Relaxed structures: amorphous Ta58Al26Y16 oxide

A learned potential made each cell by melting and quenching, and DFT then relaxed it at 0 K.

A cell of the glass, with its volume free (Al8O67Ta19Y5), relaxed in r2SCAN+rVV10:
99
Lattice="10.9123 0 0 0 10.9123 0 0 0 10.9123" pbc="T T T"
O 0.285 3.585 0.195
O 2.929 7.92 0.17
O 4.35 10.664 0.169
O 3.597 2.691 0.349
Ta 0.531 10.571 0.386
O 7.429 0.234 0.557
O 4.975 5.22 0.844
O 1.685 1.09 0.907
O 8.561 2.447 0.918
O 10.824 6.915 0.901
O 8.209 8.118 0.961
Ta 5.232 3.285 1.18
Ta 4.199 9.035 1.25
O 2.395 5.547 1.384
O 8.065 5.545 1.454
O 1.253 9.222 1.513
O 9.971 10.842 1.505
Y 1.821 3.276 1.718
Al 8.558 0.861 1.805
Ta 1.585 7.282 1.757
O 6.065 9.034 1.831
Al 8.434 3.892 2.006
O 5.438 1.701 2.238
Al 4.026 5.684 2.341
Ta 7.464 7.027 2.483
O 3.668 7.565 2.514
O 3.594 10.272 2.572
O 6.781 3.655 2.696
O 3.91 3.874 2.722
O 5.78 6.47 3.083
O 9.619 3.339 3.203
O 8.067 1.173 3.444
O 1.256 6.991 3.537
O 1.377 3.828 3.753
O 8.634 6.448 3.793
O 3.094 1.801 3.928
Ta 6.228 2.229 3.969
O 3.593 5.755 4.149
O 7.54 8.614 4.137
O 10.441 8.837 4.209
Ta 3.673 0.1 4.285
Al 4.621 7.213 4.343
O 5.766 0.368 4.382
Ta 2.957 3.915 4.631
O 10.742 0.752 4.707
Ta 9.474 2.162 4.681
O 4.699 8.948 4.671
Al 6.303 9.64 4.853
O 2.11 10.252 4.898
Ta 9.14 7.848 5.137
O 4.946 3.09 5.222
O 7.58 2.692 5.262
Al 1.223 6.743 5.28
Ta 0.381 9.979 5.603
O 10.429 6.454 5.674
O 5.403 6.561 5.816
O 2.077 5.354 5.998
O 9.812 3.333 6.119
O 1.358 8.219 6.248
O 4.147 0.58 6.349
O 2.638 2.926 6.285
O 9.498 9.246 6.445
O 8.871 0.999 6.531
O 6.501 9.823 6.589
O 8.142 7.092 6.753
Ta 6.617 6.101 7.106
Ta 4.278 2.507 7.187
O 7.611 4.497 7.197
O 6.156 2.33 7.417
Ta 8.073 2.502 7.352
Y 9.84 5.184 7.371
O 0.579 10.445 7.426
Al 2.33 4.964 7.715
Ta 5.118 10.381 7.716
O 3.962 9.025 8.002
O 3.929 4.172 8.125
O 0.788 4.3 8.283
Y 9.375 10.497 8.275
Y 1.844 8.651 8.386
O 2.461 6.499 8.593
O 4.284 1.159 8.714
O 9.357 3.285 8.691
O 5.981 6.436 8.757
O 7.964 1.261 8.895
O 1.948 2.132 9.173
O 9.568 6.362 9.246
O 6.191 10.287 9.273
Ta 0.194 2.81 9.473
O 8.302 8.91 9.601
O 10.526 0.924 9.86
O 10.831 8.991 9.939
O 2.016 10.422 9.869
Y 4.188 6.361 9.953
Ta 3.12 1.01 10.279
Al 7.56 1.776 10.493
Ta 9.617 7.627 10.515
O 6.251 2.899 10.582
O 5.382 8.152 10.635
Ta 6.845 9.365 10.8

A cell of the glass, with its volume free (Al9O66Ta18Y5), relaxed in r2SCAN+rVV10:
98
Lattice="10.7122 0 0 0 10.7122 0 0 0 10.7122" pbc="T T T"
O 1.085 7.815 0.144
Ta 7.692 8.97 0.191
O 8.168 4.132 0.285
O 3.206 5.881 0.335
Ta 2.051 4.301 0.442
O 2.446 10.22 0.472
O 5.849 5.64 0.625
O 9.518 8.724 0.567
O 7.374 0.007 0.662
O 6.285 2.357 1.435
O 9.662 6.286 1.352
O 9.182 2.013 1.512
O 3.734 3.93 1.615
O 6.503 8.373 1.556
Y 4.389 9.549 1.643
Ta 1.821 1.014 1.685
O 1.336 2.894 1.662
Al 7.843 3.197 1.699
O 3.708 1.24 1.823
Ta 4.574 5.741 1.909
O 0.405 10.321 1.864
Al 4.779 2.636 2.337
O 1.502 5.289 2.401
O 3.614 7.43 2.389
Ta 0.057 6.385 2.807
O 5.858 6.648 3.191
O 8.62 9.016 3.232
O 5.296 4.346 3.288
O 7.789 3.882 3.397
O 5.726 9.971 3.428
O 0.917 7.884 3.483
Y 9.844 0.066 3.61
Ta 6.993 8.283 3.578
O 1.582 1.238 3.67
O 2.871 9.707 3.702
Al 2.644 7.949 3.78
O 4.947 1.985 3.997
Y 1.089 3.582 3.957
Al 6.776 5.355 4.026
O 10.011 2.31 4.247
O 10.266 5.275 4.204
O 7.786 0.907 4.309
O 7.932 6.701 4.405
Ta 8.328 2.714 4.946
O 3.007 3.867 4.853
Ta 5.925 0.378 5.066
Ta 2.245 0.094 5.197
Ta 4.74 3.522 5.282
O 3.241 7.221 5.252
O 6.566 9.05 5.397
O 0.311 10.213 5.405
O 5.882 5.108 5.606
O 4.1 0.378 5.682
O 6.458 2.351 5.739
O 8.163 4.209 6.132
Y 9.495 5.952 6.307
O 1.529 1.565 6.443
O 0.35 4.136 6.365
O 0.311 7.506 6.412
O 2.237 9.329 6.493
O 9.125 1.94 6.728
O 6.592 0.194 6.935
O 9.141 9.604 6.967
O 7.549 7.196 7.058
Ta 3.468 7.676 7.077
Ta 0.122 2.559 7.205
O 4.513 3.288 7.158
Al 6.376 5.878 7.191
Ta 0.348 9.097 7.209
Ta 7.397 9.142 7.257
O 4.86 6.59 7.542
O 4.385 9.208 7.831
Y 6.952 2.755 7.9
O 2.302 7.103 8.415
O 3.327 1.072 8.528
O 9.72 5.805 8.526
O 6.806 4.872 8.556
Al 3.941 2.672 8.72
O 10.318 8.36 8.934
O 1.534 9.815 8.868
O 10.448 2.869 9.033
O 7.056 9.167 9.103
Ta 3.589 10.14 9.314
O 5.468 2.464 9.507
O 7.827 1.743 9.61
O 2.694 3.482 9.628
O 9.639 10.7 9.742
Ta 10.018 6.746 10.068
Al 7.205 5.352 10.217
O 8.016 6.936 10.215
Al 2.622 7.268 10.166
Ta 9.573 1.785 10.368
O 0.653 5.268 10.444
O 3.9 8.409 10.375
O 5.002 0.04 10.457
Al 6.3 1.318 10.627
Ta 0.438 9.716 10.572
O 0.765 1.143 10.696

A cell of the glass, with its volume free (Al8O67Ta19Y5), relaxed in r2SCAN+rVV10:
99
Lattice="10.9239 0 0 0 10.9239 0 0 0 10.9239" pbc="T T T"
Al 7.711 1.266 0.212
O 9.359 2.028 0.227
O 2.102 5.556 0.166
O 1.241 1.165 0.295
Ta 2.861 7.84 0.355
Y 2.558 3.394 0.581
O 4.583 4.417 0.581
O 3.042 9.676 0.679
O 8.152 10.647 0.801
Y 9.366 4.303 0.865
Al 10.37 7.019 1.152
O 1.211 7.64 1.246
Al 2.415 0.261 1.342
O 6.509 1.795 1.366
O 6.268 5.777 1.387
O 3.631 1.592 1.483
O 8.715 6.281 1.563
O 9.883 8.549 1.861
O 3.516 6.797 1.957
O 0.093 5.572 2.102
Al 1.825 6.058 2.228
O 7.161 8.605 2.259
Ta 8.729 9.871 2.36
Ta 4.726 5.264 2.472
Ta 5.197 1.728 2.653
O 2.874 4.464 2.71
Ta 7.325 6.854 2.686
O 10.14 0.292 2.932
O 8.416 3.81 2.966
O 4.931 10.785 3.091
O 1.956 10.914 3.071
O 5.457 3.615 3.236
O 0.747 3.55 3.477
O 5.646 6.407 3.649
O 1.507 6.673 4.014
O 3.579 1.824 4.135
O 8.094 10.089 4.132
Y 10.526 5.316 4.23
O 8.453 6.505 4.196
O 3.349 8.757 4.223
Ta 0.398 0.02 4.336
O 6.528 1.603 4.27
O 0.245 9.032 4.42
Ta 2.236 3.277 4.534
Ta 7.625 3.272 4.536
Ta 3.628 10.695 4.483
O 1.141 1.707 5.097
O 8.802 1.783 5.125
Al 7.635 0.445 5.153
Ta 1.834 8.184 5.157
O 3.301 4.679 5.418
O 6.69 4.81 5.39
O 9.113 4.162 5.549
O 2.015 10.26 5.69
O 4.741 10.684 5.936
O 0.977 4.196 5.96
Ta 8.137 5.967 6.139
O 10.505 0.15 6.24
O 10.036 6.501 6.19
Y 10.43 2.53 6.487
O 2.553 7.061 6.582
O 7.28 7.546 6.674
O 7.219 10.827 6.74
O 3.485 2.461 6.755
Y 5.014 4.133 6.829
Al 2.102 5.3 6.811
O 6.922 2.813 6.924
O 0.595 8.574 7.174
O 4.549 8.652 7.564
Ta 5.713 10.237 7.634
Al 10.667 7.103 7.711
Ta 0.64 10.396 7.696
O 8.047 5.247 7.905
O 3.405 5.247 8.036
O 1.012 1.729 8.138
O 0.813 5.754 8.19
Ta 3.095 1.493 8.265
O 2.391 10.563 8.341
O 5.684 6.357 8.381
Ta 3.837 7.124 8.391
O 9.507 2.695 8.54
O 4.839 0.656 8.559
O 9.338 7.782 8.608
Ta 7.564 3.151 8.652
Ta 7.498 7.546 8.654
O 6.749 9.242 8.945
O 5.696 3.911 8.955
O 10.522 10.832 9.219
O 2.347 7.854 9.421
O 7.234 1.528 9.496
O 3.183 2.669 9.617
Ta 10.816 1.744 9.938
Al 0.798 5.347 9.914
O 0.485 3.603 10.343
Ta 5.895 5.318 10.296
O 7.218 6.756 10.31
O 4.439 6.948 10.339
O 7.575 4.177 10.468
O 10.312 6.094 10.559

A cell of the glass, with its volume free (Al8O67Ta19Y5), relaxed in r2SCAN+rVV10:
99
Lattice="10.9246 0 0 0 10.9246 0 0 0 10.9246" pbc="T T T"
O 6.783 2.446 0.025
O 4.641 4.13 0.305
Ta 2.873 4.761 0.558
Ta 7.219 7.592 0.668
Ta 6.564 4.32 0.893
O 3.046 8.596 0.904
O 6.026 6.175 1.001
O 9.011 7.18 1.129
Ta 9.915 9.141 1.09
O 7.961 9.446 1.054
Ta 5.572 1.386 1.161
O 10.315 2.782 1.184
O 1.573 6.062 1.489
O 5.173 10.318 1.483
O 10.426 10.856 1.547
O 3.819 1.621 1.86
O 8.072 4.77 1.995
O 7.141 0.854 2.114
O 0.175 8.15 2.202
Al 10.557 1.478 2.334
O 6.034 3.089 2.294
Ta 2.275 7.668 2.4
O 3.003 4.161 2.506
Y 10.354 5.787 2.5
O 6.455 8.055 2.686
Ta 6.843 10.023 2.824
O 1.181 1.717 3.117
O 3.95 7.098 3.071
Ta 2.863 2.479 3.277
O 9.354 1.513 3.646
O 1.955 9.131 3.553
Y 8.02 3.404 3.704
O 8.446 9.906 3.727
O 10.155 4.146 3.856
O 1.335 6.618 4.012
O 9.742 7.143 4.235
O 5.741 10.571 4.195
Ta 5.45 7.308 4.302
O 4.027 1.678 4.663
Ta 0.57 8.362 4.737
O 2.227 3.392 4.977
O 5.118 5.637 4.978
O 10.747 10.17 4.966
Ta 9.199 0.29 5.134
O 6.641 2.586 5.161
Al 5.876 1.015 5.317
O 7.998 5.136 5.307
O 7.129 7.713 5.355
O 4.475 8.351 5.459
Y 0.102 3.158 5.566
Y 2.585 5.58 5.692
Ta 8.684 6.789 5.764
O 7.468 0.011 6.029
O 1.936 8.3 5.953
O 9.59 1.699 6.251
O 10.328 8.002 6.434
Ta 3.266 2.164 6.473
Y 6.034 4.261 6.621
O 0.615 5.021 6.636
O 5.02 1.174 6.834
O 1.455 1.666 6.82
O 3.82 3.915 6.797
O 3.061 10.518 6.927
Ta 3.556 8.729 7.102
O 3.098 6.8 7.458
Al 7.215 10.232 7.644
O 9.088 6.237 7.688
O 5.786 9.148 7.713
O 7.964 3.97 7.803
O 0 10.543 7.796
O 6.191 6.186 7.963
Al 10.731 5.568 8.079
O 8.612 9.243 8.071
Ta 10.461 8.802 8.264
Ta 1.792 0.212 8.404
O 3.301 1.634 8.435
O 1.735 8.975 8.404
O 6.944 0.81 8.576
Al 5.088 1.379 8.634
O 5.708 3.031 8.579
Al 7.728 5.643 8.737
O 0.496 6.992 8.803
Al 5.904 7.752 8.863
Al 2.291 7.257 9.016
Ta 7.56 2.655 9.108
O 3.985 8.314 9.128
O 10.577 4.354 9.304
O 0.845 1.335 9.617
O 9.239 1.978 9.662
O 7.556 7.167 9.746
O 2.739 10.55 10.008
O 7.614 4.524 10.142
O 2.836 6.062 10.151
O 10.407 9.022 10.249
O 5.038 0.616 10.304
Ta 10.852 2.796 10.298
O 5.864 8.643 10.517
Ta 4.195 9.677 10.782
O 1.753 3.471 10.873

A cell of the glass, with its volume free (Al9O70Ta19Y6), relaxed in r2SCAN+rVV10:
104
Lattice="11.0498 0 0 0 11.0498 0 0 0 11.0498" pbc="T T T"
O 1.306 8.313 0.092
O 10.092 9.231 0.168
Y 5.39 10.768 0.15
O 8.46 3.886 0.291
O 8.93 1.209 0.399
O 2.087 3.079 0.393
Al 1.584 1.421 0.55
Al 3.025 8.113 0.479
O 10.741 4.092 0.79
O 7.227 6.11 0.837
Ta 1.536 4.809 0.939
O 3.527 9.755 0.876
Ta 5.523 6.838 1.149
O 6.122 8.568 1.085
Ta 9.266 5.629 1.221
Ta 9.442 2.636 1.45
O 0.166 6.307 1.504
O 0.093 1.677 1.645
Y 4.125 2.713 1.563
O 9.124 7.523 1.666
Ta 10.995 8.363 1.742
O 5.666 1.062 1.895
O 0.899 10.064 1.952
O 2.468 1.084 2.13
O 3.014 4.884 2.147
O 3.632 7.573 2.133
Al 2.599 10.382 2.223
O 8.241 2.159 2.83
O 9.166 4.51 2.78
O 5.589 5.96 2.884
O 1.27 7.782 3.099
Al 6.908 1.042 3.168
Al 0.914 1.64 3.242
O 1.492 3.313 3.245
O 7.541 10.431 3.322
O 10.058 8.935 3.454
O 4.464 3.268 3.673
O 3.225 9.88 3.824
Ta 3.056 7.829 3.954
Ta 2.831 4.17 4.223
O 7.703 7.349 4.177
O 10.495 1.959 4.304
Ta 8.372 9.124 4.347
O 2.53 5.994 4.558
O 1.587 0.849 4.721
Y 8.805 3.471 4.743
Ta 6.22 6.283 4.655
O 4.758 7.585 4.693
O 6.717 1.731 4.808
Y 11.042 7.261 4.906
O 6.614 4.456 5.031
Al 3.021 11.023 5.252
Al 5.379 2.882 5.363
O 10.307 5.254 5.361
O 1.895 8.35 5.515
O 4.314 1.08 5.56
O 1.467 3.558 5.813
O 3.891 3.79 5.92
O 9.654 8.622 5.872
O 7.591 9.843 5.96
Ta 0.228 1.617 6.088
O 6.144 6.744 6.541
O 10.438 0.079 6.572
O 10.135 3.021 6.646
Y 6.093 0.433 6.686
O 2.766 10.222 6.831
Ta 0.333 4.848 6.948
O 0.699 6.729 6.983
O 5.959 2.628 7.202
Al 2.761 3.19 7.165
O 1.758 1.59 7.426
Ta 1.893 8.525 7.44
Ta 9.132 9.753 7.411
O 7.925 0.259 7.841
O 8.308 5.517 7.836
O 2.137 4.679 7.91
Ta 6.449 6.013 8.236
O 3.046 7.334 8.21
O 0.134 8.969 8.188
O 3.694 2.471 8.508
O 4.721 5.083 8.541
O 8.536 8.486 8.531
O 4.743 10.957 8.522
O 10.694 4.56 8.655
Ta 3.039 0.52 8.77
Al 3.114 5.749 9.003
O 8.929 2.549 9.137
Ta 5.453 3.093 9.164
O 2.253 9.737 9.159
O 9.84 10.739 9.164
O 6.916 4.347 9.316
Ta 8.927 4.456 9.354
O 6.425 7.283 9.5
Ta 8.256 0.817 9.681
O 6.407 1.582 9.864
Ta 0.369 9.824 9.956
O 0.925 0.544 10.248
O 2.064 5.623 10.443
O 9.34 6.1 10.366
O 7.374 10.307 10.457
O 3.39 0.942 10.609
Y 8.056 8.216 10.712
O 4.843 3.618 10.848
O 4.163 6.96 10.812

A cell of the glass, with its volume free (Al8O67Ta19Y5), relaxed in r2SCAN+rVV10:
99
Lattice="10.876 0 0 0 10.876 0 0 0 10.876" pbc="T T T"
O 5.754 8.216 0.063
O 2.974 8.345 0.054
Ta 2.219 10.128 0.293
O 2.32 1.108 0.355
O 4.558 2.873 0.707
Al 6.001 4.169 0.805
Y 9.494 5.84 0.756
Ta 10.511 2.445 0.895
O 0.685 6.999 1.015
O 4.398 10.747 1.133
O 1.39 3.848 1.25
O 7.588 4.834 1.518
O 8.805 2.142 1.584
O 1.758 9.46 2.101
O 4.948 4.94 2.209
O 6.375 2.88 2.302
O 10.021 4.187 2.331
O 3.464 7.094 2.398
O 0.617 1.924 2.543
O 9.388 6.983 2.623
Ta 1.652 7.33 2.583
Ta 8.155 3.487 2.827
Al 4.879 10.81 2.835
O 6.571 7.172 2.977
Al 4.995 6.496 3.056
Ta 1.042 3.879 3.177
O 6.58 10.816 3.248
O 9.659 0.114 3.316
Ta 4.757 3.339 3.338
O 4.319 1.512 3.436
O 1.133 5.785 3.601
O 2.854 3.628 3.725
Al 2.119 9.807 3.805
Ta 8.151 6.829 3.947
O 3.812 10.03 3.986
Al 10.811 1.244 4.084
Ta 8.101 0.016 4.293
O 8.154 2.121 4.294
O 8.229 4.853 4.286
O 1.483 8.248 4.286
O 8.279 8.937 4.313
O 1.37 0.286 4.596
O 0.067 3.056 4.61
O 4.854 6.092 4.732
O 5.692 3.494 4.884
O 9.564 7.002 5.448
Y 3.379 1.049 5.491
O 10.022 0.969 5.76
O 7.121 7.244 5.906
Y 9.15 3.285 6.049
Y 0.89 6.949 6.085
O 10.479 9.192 6.239
Ta 8.573 8.459 6.289
O 4.793 8.552 6.328
O 7.71 10.437 6.275
Ta 4.863 6.659 6.492
Al 5.534 3.324 6.618
O 3.088 6.29 6.631
O 3.846 2.931 6.669
Ta 0.505 10.839 6.733
O 10.865 5.031 6.803
O 2.476 10.052 6.757
O 1.663 1.599 6.915
O 4.974 0.388 6.953
O 6.94 2.34 7.097
O 5.723 4.903 7.369
Ta 4.1 9.692 7.705
Al 2.544 2.767 7.839
Ta 6.907 0.571 7.935
O 9.99 2.737 7.947
O 8.521 4.886 8.018
O 1.1 7.799 8.073
O 8.458 8.26 8.15
O 10.866 10.726 8.438
Ta 10.558 4.36 8.54
O 5.893 6.968 8.627
O 3.719 8.021 8.561
O 6.152 9.636 8.584
O 1.568 3.918 8.765
O 8.429 0.375 8.884
Ta 6.967 5.221 8.949
O 3.503 2.408 9.265
O 3.476 10.515 9.501
O 5.917 1.146 9.552
O 10.615 6.199 9.645
Ta 7.3 8.413 9.705
Ta 1.165 7.441 9.838
Al 9.807 10.503 9.837
O 2.615 6.156 9.985
O 6.867 3.799 10.102
Ta 4.411 7.183 10.102
O 7.819 6.54 10.172
O 0.642 9.342 10.393
O 10.095 3.834 10.501
O 4.998 5.377 10.538
Ta 4.361 1.238 10.553
Y 2.914 4.102 10.612
O 8.662 9.306 10.588
O 10.483 0.872 10.856
